Relaxed structures from a DFT study of the gas-phase ligand exchange SnCl2 + Si2H6 → SnHCl + SiH3SiH2Cl

They can include metastable forms and fragments. Learned potentials proposed many of the starting structures.

The products' complex (2 Cl, 6 H, 2 Si and 1 Sn atoms, singlet), relaxed in ωB97X-D3(BJ):
11
pbc="F F F"
Sn 0.055 2.286 -1.857
Cl 1.697 2.143 -0.115
Cl -1.824 1.512 0.054
Si 0.459 -1.415 -0.134
H 0.747 -2.517 0.83
H 1.729 -0.896 -0.676
H -0.433 -1.951 -1.192
Si -0.737 0.087 1.182
H 0.108 0.536 -2.142
H 0.036 0.851 2.18
H -1.837 -0.636 1.87
